Relaxed structures from a DFT study of S at the Σ9 (221)[1-10] symmetric tilt grain boundary in fcc Rh

They can include metastable forms and reference structures, such as a clean host or a free molecule. Learned potentials proposed many of the starting structures, and made any amorphous part.

A periodic cell (Rh152S), relaxed in r2SCAN with the first 24 atoms held:
153
Lattice="5.3749 8.0623 0 -5.3749 8.0623 0 0 0 24.6096" pbc="T T T"
Rh 0.672 2.05 0.546
Rh -2.016 10.112 0.546
Rh 0.672 10.112 0.546
Rh 3.359 10.112 0.546
Rh -0.672 4.211 1.101
Rh 2.016 4.21 1.101
Rh -0.672 12.273 1.101
Rh 2.016 12.273 1.101
Rh -2.016 6.545 1.684
Rh 0.672 6.545 1.684
Rh 3.359 6.545 1.684
Rh 0.672 14.607 1.684
Rh -0.672 2.514 22.925
Rh -3.359 10.576 22.925
Rh -0.672 10.576 22.925
Rh 2.016 10.576 22.925
Rh -4.703 8.241 23.508
Rh -2.016 8.241 23.508
Rh 0.672 8.241 23.508
Rh 3.359 8.241 23.508
Rh -3.359 6.081 24.064
Rh -0.672 6.081 24.064
Rh 2.016 6.081 24.064
Rh -0.672 14.143 24.064
Rh -3.36 8.726 2.345
Rh -0.672 8.727 2.352
Rh 2.014 8.729 2.359
Rh 4.701 8.727 2.352
Rh 0.672 2.918 2.999
Rh -2.016 10.98 2.999
Rh 0.671 10.98 3.004
Rh 3.359 10.98 3.004
Rh -3.36 5.16 3.597
Rh -0.673 5.162 3.597
Rh 2.015 5.164 3.595
Rh -0.672 13.224 3.597
Rh -4.705 7.38 4.225
Rh -2.016 7.38 4.225
Rh 0.67 7.386 4.233
Rh 3.358 7.386 4.233
Rh -0.672 1.563 4.882
Rh -3.36 9.613 4.853
Rh -0.673 9.626 4.881
Rh 2.015 9.626 4.89
Rh -2.016 3.821 5.504
Rh 0.673 3.819 5.494
Rh -2.016 11.881 5.494
Rh 0.672 11.883 5.503
Rh -3.36 6.036 6.132
Rh -0.674 6.039 6.133
Rh 2.015 6.043 6.126
Rh -0.671 14.101 6.133
Rh -4.698 8.263 6.742
Rh -2.022 8.263 6.742
Rh 0.668 8.266 6.761
Rh 3.361 8.265 6.761
Rh -3.36 10.499 7.339
Rh -0.671 2.456 7.375
Rh -0.672 10.517 7.375
Rh 2.016 10.521 7.383
Rh -2.016 4.694 8.042
Rh 0.668 4.691 8.007
Rh -2.011 12.753 8.006
Rh 0.673 12.757 8.041
Rh -0.683 6.921 8.649
Rh 2.016 6.936 8.643
Rh -0.661 14.983 8.649
Rh -3.359 6.909 8.664
Rh 0.668 1.085 9.246
Rh -2.012 9.146 9.247
Rh 0.665 9.172 9.267
Rh 3.366 9.174 9.267
Rh 2.017 3.284 9.846
Rh -0.699 3.342 9.908
Rh -0.644 11.404 9.908
Rh 2.015 11.422 9.934
Rh -2.015 5.534 10.624
Rh 0.638 5.605 10.56
Rh 3.392 5.603 10.562
Rh 0.671 13.595 10.623
Rh 2.015 7.942 11.144
Rh -3.36 7.849 11.155
Rh -0.667 7.859 11.159
Rh 4.697 7.859 11.159
Rh 0.646 1.906 11.766
S 2.011 4.226 11.829
Rh -1.992 9.968 11.766
Rh 0.663 10.048 11.761
Rh 3.365 10.048 11.761
Rh -3.361 6.031 12.861
Rh -0.702 6.05 12.883
Rh 2.015 6.229 12.896
Rh -0.646 14.113 12.883
Rh -2.029 3.866 13.415
Rh 0.681 11.929 13.414
Rh 0.604 3.821 13.51
Rh -1.953 11.885 13.508
Rh -0.681 1.519 14.014
Rh -3.364 9.58 14.025
Rh -0.671 9.581 14.014
Rh 2.012 9.586 14.003
Rh -4.701 7.404 14.7
Rh -2.021 7.405 14.7
Rh 0.65 7.406 14.723
Rh 3.377 7.406 14.724
Rh -3.361 5.154 15.341
Rh -0.676 5.158 15.354
Rh 2.014 5.167 15.393
Rh -0.671 13.22 15.354
Rh 0.672 10.967 15.934
Rh 3.356 10.967 15.934
Rh 0.673 2.898 15.976
Rh -2.02 10.96 15.976
Rh -3.36 8.739 16.581
Rh -0.677 8.746 16.584
Rh 2.015 8.749 16.578
Rh 4.706 8.746 16.584
Rh -2.022 6.503 17.24
Rh 0.666 6.504 17.242
Rh 3.364 6.503 17.242
Rh 0.676 14.565 17.24
Rh 2.013 12.302 17.841
Rh -0.678 4.239 17.851
Rh 2.013 4.236 17.863
Rh -0.671 12.3 17.85
Rh 0.67 2.018 18.495
Rh -2.017 10.081 18.495
Rh 0.671 10.084 18.476
Rh 3.358 10.083 18.475
Rh -3.359 7.864 19.117
Rh -0.673 7.865 19.113
Rh 2.016 7.864 19.108
Rh 4.704 7.864 19.113
Rh -2.019 5.602 19.724
Rh 0.669 5.603 19.726
Rh 3.359 5.603 19.726
Rh 0.671 13.664 19.724
Rh -0.676 3.364 20.382
Rh 2.013 3.365 20.385
Rh -0.672 11.426 20.382
Rh 2.013 11.426 20.377
Rh 0.669 1.138 21.016
Rh -2.016 9.2 21.015
Rh 0.672 9.2 21.008
Rh 3.357 9.2 21.008
Rh -3.361 6.951 21.61
Rh -0.674 6.952 21.607
Rh 2.014 6.952 21.605
Rh -0.673 15.014 21.607
Rh -2.018 4.7 22.256
Rh 0.67 4.702 22.258
Rh -2.017 12.764 22.258
Rh 0.671 12.763 22.256

A periodic cell (Rh151S), relaxed in r2SCAN with the first 24 atoms held:
152
Lattice="5.3749 8.0623 0 -5.3749 8.0623 0 0 0 24.6096" pbc="T T T"
Rh 0.672 2.05 0.546
Rh -2.016 10.112 0.546
Rh 0.672 10.112 0.546
Rh 3.359 10.112 0.546
Rh -0.672 4.211 1.101
Rh 2.016 4.21 1.101
Rh -0.672 12.273 1.101
Rh 2.016 12.273 1.101
Rh -2.016 6.545 1.684
Rh 0.672 6.545 1.684
Rh 3.359 6.545 1.684
Rh 0.672 14.607 1.684
Rh -0.672 2.514 22.925
Rh -3.359 10.576 22.925
Rh -0.672 10.576 22.925
Rh 2.016 10.576 22.925
Rh -4.703 8.241 23.508
Rh -2.016 8.241 23.508
Rh 0.672 8.241 23.508
Rh 3.359 8.241 23.508
Rh -3.359 6.081 24.064
Rh -0.672 6.081 24.064
Rh 2.016 6.081 24.064
Rh -0.672 14.143 24.064
Rh -3.361 8.734 2.366
Rh -0.672 8.734 2.365
Rh 2.015 8.733 2.365
Rh 4.702 8.733 2.365
Rh 0.671 2.925 3.011
Rh -2.016 10.989 3.011
Rh 0.672 10.988 3.011
Rh 3.358 10.988 3.014
Rh -3.358 5.176 3.61
Rh -0.673 5.176 3.61
Rh 2.016 5.173 3.61
Rh -0.673 13.235 3.61
Rh -4.706 7.396 4.245
Rh 0.671 7.397 4.246
Rh 3.358 7.398 4.245
Rh -2.017 7.402 4.257
Rh -0.673 1.577 4.902
Rh -3.361 9.641 4.896
Rh -0.672 9.642 4.896
Rh 2.014 9.64 4.902
Rh -2.015 3.836 5.519
Rh 0.671 3.837 5.514
Rh -2.015 11.895 5.518
Rh 0.673 11.901 5.515
Rh -0.673 14.123 6.15
Rh -3.367 6.055 6.155
Rh -0.665 6.054 6.155
Rh 2.016 6.061 6.15
Rh -4.704 8.285 6.781
Rh -2.016 8.281 6.784
Rh 0.67 8.286 6.78
Rh 3.358 8.283 6.786
Rh -0.675 2.48 7.4
Rh -3.359 10.543 7.402
Rh -0.672 10.543 7.403
Rh 2.02 10.542 7.401
Rh -2.016 12.784 8.04
Rh -2.015 4.73 8.053
Rh 0.673 4.718 8.06
Rh 0.672 12.782 8.06
Rh -3.359 6.952 8.69
Rh -0.673 6.952 8.69
Rh 2.01 6.952 8.691
Rh -0.668 15.014 8.691
Rh 0.673 1.151 9.286
Rh -2.016 9.21 9.28
Rh 0.669 9.213 9.285
Rh 3.359 9.184 9.308
Rh -0.678 3.4 9.93
Rh 2.018 3.38 9.949
Rh -0.673 11.445 9.947
Rh 2.022 11.462 9.932
Rh -2.017 5.583 10.613
Rh 0.669 5.58 10.611
Rh 3.357 5.588 10.575
Rh 0.671 13.642 10.612
Rh -3.394 7.922 11.208
Rh -0.638 7.92 11.208
Rh 2.018 7.887 11.223
Rh 4.7 7.886 11.224
Rh 0.604 2.04 11.743
Rh 0.736 10.103 11.743
Rh 3.357 10.07 11.761
S -2.018 9.365 12.256
Rh -2.013 11.582 12.347
Rh 2.061 5.933 12.842
Rh -3.369 5.981 12.849
Rh -0.723 13.995 12.843
Rh -0.667 5.981 12.85
Rh -2.018 3.843 13.43
Rh 0.674 3.842 13.443
Rh 0.664 11.905 13.442
Rh -0.677 1.488 13.989
Rh -3.403 9.571 14.006
Rh -0.636 9.57 14.006
Rh 2.013 9.552 13.99
Rh -2.017 7.342 14.709
Rh -4.717 7.351 14.665
Rh 0.682 7.351 14.664
Rh 3.356 7.36 14.659
Rh -3.366 5.123 15.33
Rh -0.668 5.122 15.331
Rh 2.037 5.114 15.313
Rh -0.695 13.177 15.315
Rh 0.674 2.891 15.934
Rh 3.358 10.939 15.929
Rh -2.017 10.961 15.903
Rh 0.666 10.953 15.933
Rh 2.014 8.716 16.549
Rh 4.702 8.716 16.549
Rh -3.361 8.713 16.555
Rh -0.672 8.712 16.556
Rh -2.017 6.478 17.221
Rh 0.678 6.474 17.212
Rh 3.358 6.477 17.207
Rh 0.663 14.537 17.212
Rh -0.677 4.224 17.839
Rh 2.017 4.218 17.822
Rh -0.678 12.28 17.823
Rh 2.016 12.286 17.838
Rh 0.671 2.001 18.459
Rh -2.017 10.058 18.455
Rh 0.669 10.064 18.459
Rh 3.357 10.063 18.462
Rh -3.369 7.84 19.085
Rh -0.664 7.839 19.087
Rh 2.017 7.849 19.096
Rh 4.7 7.849 19.096
Rh -2.017 5.586 19.711
Rh 0.673 5.589 19.711
Rh 3.357 5.587 19.702
Rh 0.666 13.651 19.711
Rh -0.673 3.35 20.369
Rh 2.014 3.35 20.367
Rh -0.674 11.412 20.366
Rh 2.012 11.412 20.369
Rh 0.67 1.127 21
Rh -2.017 9.19 20.986
Rh 0.67 9.189 21.001
Rh 3.358 9.19 21
Rh -3.359 6.945 21.596
Rh -0.675 6.945 21.596
Rh 2.014 6.944 21.598
Rh -0.673 15.008 21.598
Rh -2.017 4.696 22.249
Rh 0.671 4.697 22.247
Rh -2.017 12.759 22.244
Rh 0.67 12.759 22.247

A periodic cell (Rh152S), relaxed in r2SCAN with the first 24 atoms held:
153
Lattice="5.3749 8.0623 0 -5.3749 8.0623 0 0 0 24.6096" pbc="T T T"
Rh 0.672 2.05 0.546
Rh -2.016 10.112 0.546
Rh 0.672 10.112 0.546
Rh 3.359 10.112 0.546
Rh -0.672 4.211 1.101
Rh 2.016 4.21 1.101
Rh -0.672 12.273 1.101
Rh 2.016 12.273 1.101
Rh -2.016 6.545 1.684
Rh 0.672 6.545 1.684
Rh 3.359 6.545 1.684
Rh 0.672 14.607 1.684
Rh -0.672 2.514 22.925
Rh -3.359 10.576 22.925
Rh -0.672 10.576 22.925
Rh 2.016 10.576 22.925
Rh -4.703 8.241 23.508
Rh -2.016 8.241 23.508
Rh 0.672 8.241 23.508
Rh 3.359 8.241 23.508
Rh -3.359 6.081 24.064
Rh -0.672 6.081 24.064
Rh 2.016 6.081 24.064
Rh -0.672 14.143 24.064
Rh -3.361 8.728 2.348
Rh 4.702 8.728 2.348
Rh -0.672 8.729 2.354
Rh 2.014 8.729 2.355
Rh 0.671 2.921 2.999
Rh -2.016 10.982 3
Rh 0.671 10.98 3.002
Rh 3.358 10.982 2.999
Rh -3.361 5.162 3.595
Rh -0.673 5.165 3.597
Rh 2.015 5.164 3.597
Rh -0.672 13.224 3.595
Rh -4.704 7.383 4.226
Rh -2.019 7.385 4.226
Rh 0.671 7.388 4.231
Rh 3.359 7.385 4.226
Rh -0.672 1.561 4.864
Rh -3.361 9.624 4.863
Rh -0.675 9.628 4.885
Rh 2.015 9.628 4.885
Rh -2.018 3.821 5.498
Rh 0.672 3.82 5.492
Rh -2.014 11.883 5.498
Rh 0.672 11.882 5.501
Rh -3.362 6.035 6.131
Rh -0.677 6.048 6.123
Rh 2.019 6.048 6.123
Rh -0.67 14.098 6.131
Rh -2.026 8.274 6.744
Rh 3.366 8.274 6.745
Rh -4.704 8.258 6.751
Rh 0.67 8.273 6.759
Rh -0.662 2.446 7.356
Rh -3.369 10.508 7.357
Rh -0.672 10.519 7.381
Rh 2.015 10.52 7.381
Rh -2.02 4.7 8.026
Rh 0.671 4.709 7.983
Rh -2.012 12.763 8.024
Rh 0.672 12.752 8.036
Rh -3.362 6.91 8.649
Rh -0.695 6.944 8.63
Rh 2.037 6.943 8.631
Rh -0.67 14.973 8.649
Rh 0.671 1.065 9.254
Rh -2.017 9.162 9.266
Rh 0.671 9.169 9.276
Rh 3.36 9.164 9.265
Rh -0.761 3.323 9.863
Rh 2.103 3.323 9.863
Rh -0.654 11.416 9.934
Rh 1.995 11.416 9.934
Rh 0.671 5.774 10.514
Rh -2.042 5.554 10.605
Rh 3.384 5.553 10.603
Rh 0.671 13.586 10.623
Rh -3.328 7.81 11.128
Rh 4.669 7.81 11.127
Rh -0.682 7.907 11.194
Rh 2.023 7.906 11.192
S 0.671 3.838 11.428
Rh -2.021 10.011 11.783
Rh 3.36 10.01 11.783
Rh 0.67 10.056 11.764
Rh 0.669 1.707 11.93
Rh -3.363 6.013 12.865
Rh -0.695 6.057 12.881
Rh 2.034 6.057 12.879
Rh -0.673 14.074 12.865
Rh -2.037 3.848 13.449
Rh -1.995 11.91 13.449
Rh 0.671 11.918 13.426
Rh 0.671 3.84 13.572
Rh -0.667 9.586 14.014
Rh 2.003 9.587 14.016
Rh -0.714 1.525 14.086
Rh -3.326 9.586 14.086
Rh -4.705 7.395 14.692
Rh -2.016 7.391 14.695
Rh 0.67 7.392 14.698
Rh 3.357 7.39 14.695
Rh -3.365 5.152 15.349
Rh -0.668 13.214 15.349
Rh -0.684 5.163 15.372
Rh 2.027 5.163 15.371
Rh 0.67 10.967 15.943
Rh 0.67 2.884 15.998
Rh -2.012 10.967 15.955
Rh 3.353 10.969 15.955
Rh -3.357 8.729 16.588
Rh -0.67 8.738 16.575
Rh 2.013 8.738 16.575
Rh 4.699 8.729 16.587
Rh -2.019 6.499 17.243
Rh 0.671 6.497 17.237
Rh 3.361 6.498 17.242
Rh 0.671 14.559 17.236
Rh -0.676 4.233 17.858
Rh 2.015 4.233 17.858
Rh -0.672 12.3 17.852
Rh 2.01 12.301 17.851
Rh 0.67 2.009 18.514
Rh -2.016 10.078 18.482
Rh 0.671 10.078 18.475
Rh 3.357 10.078 18.482
Rh -3.36 7.859 19.117
Rh -0.672 7.861 19.109
Rh 2.015 7.86 19.109
Rh 4.703 7.858 19.117
Rh -2.019 5.601 19.727
Rh 0.67 5.599 19.725
Rh 3.359 5.6 19.727
Rh 0.67 13.664 19.728
Rh -0.676 3.361 20.385
Rh 2.015 3.361 20.385
Rh -0.673 11.423 20.379
Rh 2.013 11.424 20.379
Rh 0.671 1.133 21.02
Rh -2.015 9.197 21.012
Rh 0.671 9.198 21.008
Rh 3.356 9.198 21.012
Rh -3.36 6.949 21.612
Rh -0.673 6.951 21.606
Rh 2.014 6.951 21.606
Rh -0.674 15.012 21.612
Rh -2.017 4.699 22.257
Rh 0.67 4.701 22.258
Rh -2.017 12.762 22.257
Rh 0.67 12.761 22.257

A periodic cell (Rh151S), relaxed in r2SCAN with the first 24 atoms held:
152
Lattice="5.3749 8.0623 0 -5.3749 8.0623 0 0 0 24.6096" pbc="T T T"
Rh 0.672 2.05 0.546
Rh -2.016 10.112 0.546
Rh 0.672 10.112 0.546
Rh 3.359 10.112 0.546
Rh -0.672 4.211 1.101
Rh 2.016 4.21 1.101
Rh -0.672 12.273 1.101
Rh 2.016 12.273 1.101
Rh -2.016 6.545 1.684
Rh 0.672 6.545 1.684
Rh 3.359 6.545 1.684
Rh 0.672 14.607 1.684
Rh -0.672 2.514 22.925
Rh -3.359 10.576 22.925
Rh -0.672 10.576 22.925
Rh 2.016 10.576 22.925
Rh -4.703 8.241 23.508
Rh -2.016 8.241 23.508
Rh 0.672 8.241 23.508
Rh 3.359 8.241 23.508
Rh -3.359 6.081 24.064
Rh -0.672 6.081 24.064
Rh 2.016 6.081 24.064
Rh -0.672 14.143 24.064
Rh -3.361 8.719 2.365
Rh -0.673 8.718 2.364
Rh 2.015 8.72 2.365
Rh 4.702 8.719 2.366
Rh 0.67 2.903 3.014
Rh -2.017 10.965 3.014
Rh 0.672 10.965 3.015
Rh 3.359 10.965 3.014
Rh -3.358 5.148 3.606
Rh -0.672 5.147 3.609
Rh 2.014 5.148 3.605
Rh -0.672 13.212 3.618
Rh -4.704 7.366 4.248
Rh -2.018 7.366 4.247
Rh 0.672 7.365 4.247
Rh 3.357 7.366 4.248
Rh -0.673 1.534 4.907
Rh -3.363 9.597 4.904
Rh -0.673 9.598 4.902
Rh 2.017 9.597 4.904
Rh -2.016 3.795 5.516
Rh 0.673 3.795 5.516
Rh -2.018 11.854 5.515
Rh 0.675 11.855 5.515
Rh -3.362 6.011 6.151
Rh -0.672 6.012 6.152
Rh 2.017 6.011 6.151
Rh -0.672 14.069 6.16
Rh -4.71 8.22 6.8
Rh -2.02 8.227 6.786
Rh 0.674 8.227 6.786
Rh 3.364 8.22 6.801
Rh -0.671 2.423 7.391
Rh -3.363 10.482 7.398
Rh -0.671 10.491 7.389
Rh 2.022 10.481 7.397
Rh -2.013 4.657 8.057
Rh 0.67 4.657 8.058
Rh -2.02 12.716 8.056
Rh 0.677 12.715 8.056
Rh -3.363 6.862 8.701
Rh -0.672 6.873 8.697
Rh 2.018 6.861 8.701
Rh -0.672 14.892 8.755
Rh 0.67 1.056 9.29
Rh -2.009 9.135 9.274
Rh 0.668 9.134 9.273
Rh 3.363 9.117 9.291
Rh -0.672 3.313 9.933
Rh 2.017 3.303 9.932
Rh -0.672 11.367 9.929
Rh 2.014 11.364 9.931
Rh -2.01 5.474 10.649
Rh 0.664 5.474 10.648
Rh 3.328 5.43 10.661
Rh 0.702 13.491 10.662
Rh -3.301 7.822 11.156
Rh 1.959 7.822 11.158
Rh -0.671 7.86 11.184
S 4.704 8.232 11.209
Rh 0.687 1.94 11.788
Rh -2.02 10.005 11.767
Rh 0.675 10.005 11.766
Rh 3.342 10.003 11.789
Rh -0.674 14.407 12.672
Rh -0.675 6.05 12.867
Rh -3.354 6.075 12.869
Rh 2.004 6.073 12.869
Rh -2.008 12.006 13.312
Rh 0.66 12.007 13.312
Rh -2.023 3.898 13.39
Rh 0.675 3.898 13.391
Rh -3.351 9.664 14.02
Rh -0.675 9.667 13.996
Rh 2 9.664 14.021
Rh -0.676 1.624 14.062
Rh -4.695 7.472 14.666
Rh -2.013 7.454 14.67
Rh 0.667 7.453 14.671
Rh 3.349 7.471 14.666
Rh -0.674 13.287 15.228
Rh -3.374 5.19 15.303
Rh -0.673 5.194 15.324
Rh 2.027 5.19 15.304
Rh 0.679 2.958 15.93
Rh -2.008 11.03 15.9
Rh 0.663 11.03 15.899
Rh 3.35 11.021 15.931
Rh -0.672 8.791 16.543
Rh -3.351 8.788 16.557
Rh 2.006 8.788 16.557
Rh 4.702 8.785 16.556
Rh -2.019 6.533 17.202
Rh 0.673 6.532 17.203
Rh 3.36 6.542 17.195
Rh 0.669 14.604 17.194
Rh -0.675 4.275 17.832
Rh 2.018 4.278 17.824
Rh 2.008 12.34 17.823
Rh -0.674 12.353 17.795
Rh 0.674 2.053 18.462
Rh -2.014 10.119 18.453
Rh 0.667 10.119 18.453
Rh 3.355 10.115 18.461
Rh -3.358 7.891 19.089
Rh -0.672 7.891 19.084
Rh 2.014 7.891 19.089
Rh 4.703 7.891 19.085
Rh -2.018 5.629 19.705
Rh 0.671 5.628 19.705
Rh 3.36 5.633 19.7
Rh 0.668 13.695 19.699
Rh -0.674 3.383 20.367
Rh 2.015 3.386 20.365
Rh 2.012 11.448 20.364
Rh -0.673 11.452 20.352
Rh 0.67 1.155 20.998
Rh -2.016 9.218 20.991
Rh 0.669 9.219 20.991
Rh 3.358 9.217 20.998
Rh -3.36 6.966 21.595
Rh -0.673 6.967 21.595
Rh 2.014 6.966 21.595
Rh -0.673 15.03 21.597
Rh -2.018 4.71 22.245
Rh 0.671 4.71 22.245
Rh -2.017 12.773 22.243
Rh 0.67 12.773 22.243

A periodic cell (Rh151S), relaxed in r2SCAN with the first 24 atoms held:
152
Lattice="5.3749 8.0623 0 -5.3749 8.0623 0 0 0 24.6096" pbc="T T T"
Rh 0.672 2.05 0.546
Rh -2.016 10.112 0.546
Rh 0.672 10.112 0.546
Rh 3.359 10.112 0.546
Rh -0.672 4.211 1.101
Rh 2.016 4.21 1.101
Rh -0.672 12.273 1.101
Rh 2.016 12.273 1.101
Rh -2.016 6.545 1.684
Rh 0.672 6.545 1.684
Rh 3.359 6.545 1.684
Rh 0.672 14.607 1.684
Rh -0.672 2.514 22.925
Rh -3.359 10.576 22.925
Rh -0.672 10.576 22.925
Rh 2.016 10.576 22.925
Rh -4.703 8.241 23.508
Rh -2.016 8.241 23.508
Rh 0.672 8.241 23.508
Rh 3.359 8.241 23.508
Rh -3.359 6.081 24.064
Rh -0.672 6.081 24.064
Rh 2.016 6.081 24.064
Rh -0.672 14.143 24.064
Rh -3.36 8.734 2.363
Rh -0.673 8.734 2.363
Rh 2.016 8.731 2.362
Rh 4.7 8.731 2.363
Rh 0.671 2.922 3.01
Rh -2.016 10.986 3.023
Rh 0.672 10.985 3.01
Rh 3.358 10.987 3.009
Rh -3.36 5.169 3.605
Rh -0.671 5.169 3.605
Rh 2.015 5.171 3.604
Rh -0.672 13.233 3.604
Rh -4.705 7.393 4.239
Rh -2.017 7.391 4.241
Rh 0.671 7.393 4.239
Rh 3.358 7.394 4.249
Rh -0.675 1.574 4.898
Rh -3.366 9.631 4.898
Rh -0.667 9.631 4.897
Rh 2.016 9.637 4.898
Rh -2.015 3.833 5.515
Rh 0.672 3.834 5.517
Rh -2.015 11.897 5.51
Rh 0.673 11.897 5.516
Rh -3.359 6.057 6.147
Rh -0.671 6.055 6.147
Rh 2.015 6.059 6.148
Rh -0.671 14.122 6.149
Rh -4.703 8.285 6.775
Rh -2.016 8.282 6.775
Rh 0.669 8.287 6.774
Rh 3.358 8.274 6.785
Rh -0.669 2.474 7.397
Rh -3.352 10.538 7.399
Rh -0.678 10.539 7.4
Rh 2.013 10.537 7.397
Rh -2.014 4.716 8.05
Rh -2.016 12.8 8.03
Rh 0.681 4.724 8.052
Rh 0.663 12.787 8.051
Rh 2.026 6.932 8.71
Rh -3.36 6.951 8.675
Rh -0.67 6.951 8.675
Rh -0.683 14.995 8.71
Rh 0.674 1.13 9.291
Rh -2.017 9.178 9.271
Rh 0.668 9.191 9.292
Rh 3.357 9.173 9.281
Rh -0.676 3.372 9.932
Rh 2.02 11.435 9.932
Rh 2.002 3.426 9.963
Rh -0.657 11.486 9.96
Rh -2.016 5.568 10.612
Rh 0.617 5.595 10.574
Rh 0.728 13.657 10.573
Rh -3.366 7.888 11.195
Rh -0.666 7.888 11.196
Rh 2.019 7.905 11.182
Rh 4.699 7.903 11.178
S -2.014 12.67 11.396
Rh 0.651 1.975 11.769
Rh -2.017 9.997 11.768
Rh 0.689 10.038 11.77
Rh 3.359 10.056 11.759
Rh -3.369 6.004 12.849
Rh -0.667 6.003 12.849
Rh 2.015 6.012 12.781
Rh -0.676 14.075 12.78
Rh 0.646 3.834 13.435
Rh -2.019 3.855 13.413
Rh 0.693 11.898 13.434
Rh -2.018 11.86 13.495
Rh -0.677 1.508 13.995
Rh -3.364 9.562 13.998
Rh -0.676 9.562 13.998
Rh 2.014 9.57 13.994
Rh -4.709 7.379 14.662
Rh -2.017 7.379 14.676
Rh 0.673 7.378 14.662
Rh 3.357 7.379 14.654
Rh -3.361 5.142 15.328
Rh -0.673 5.141 15.327
Rh 2.01 5.14 15.329
Rh -0.669 13.202 15.329
Rh 0.671 2.886 15.927
Rh 0.669 10.948 15.926
Rh 3.357 10.95 15.92
Rh -2.018 10.932 15.954
Rh 2.016 8.723 16.548
Rh 4.7 8.723 16.548
Rh -3.362 8.72 16.558
Rh -0.671 8.72 16.558
Rh -2.017 6.488 17.219
Rh 0.672 6.488 17.213
Rh 3.358 6.488 17.206
Rh 0.67 14.55 17.214
Rh -0.675 4.226 17.829
Rh 2.014 4.225 17.827
Rh -0.676 12.286 17.827
Rh 2.012 12.289 17.829
Rh 0.67 2.006 18.461
Rh -2.017 10.059 18.486
Rh 0.671 10.068 18.461
Rh 3.358 10.069 18.458
Rh -3.361 7.85 19.099
Rh -0.67 7.85 19.099
Rh 2.016 7.852 19.092
Rh 4.702 7.852 19.092
Rh -2.018 5.591 19.709
Rh 0.67 5.593 19.708
Rh 3.357 5.592 19.705
Rh 0.669 13.655 19.708
Rh -0.674 3.355 20.367
Rh 2.011 3.354 20.368
Rh -0.672 11.416 20.368
Rh 2.013 11.416 20.367
Rh 0.669 1.131 21.002
Rh -2.017 9.192 21.006
Rh 0.673 9.193 21.002
Rh 3.358 9.193 20.998
Rh -3.361 6.946 21.6
Rh -0.673 6.946 21.601
Rh 2.014 6.946 21.597
Rh -0.673 15.009 21.597
Rh -2.017 4.697 22.248
Rh 0.67 4.698 22.247
Rh -2.017 12.761 22.245
Rh 0.671 12.76 22.247
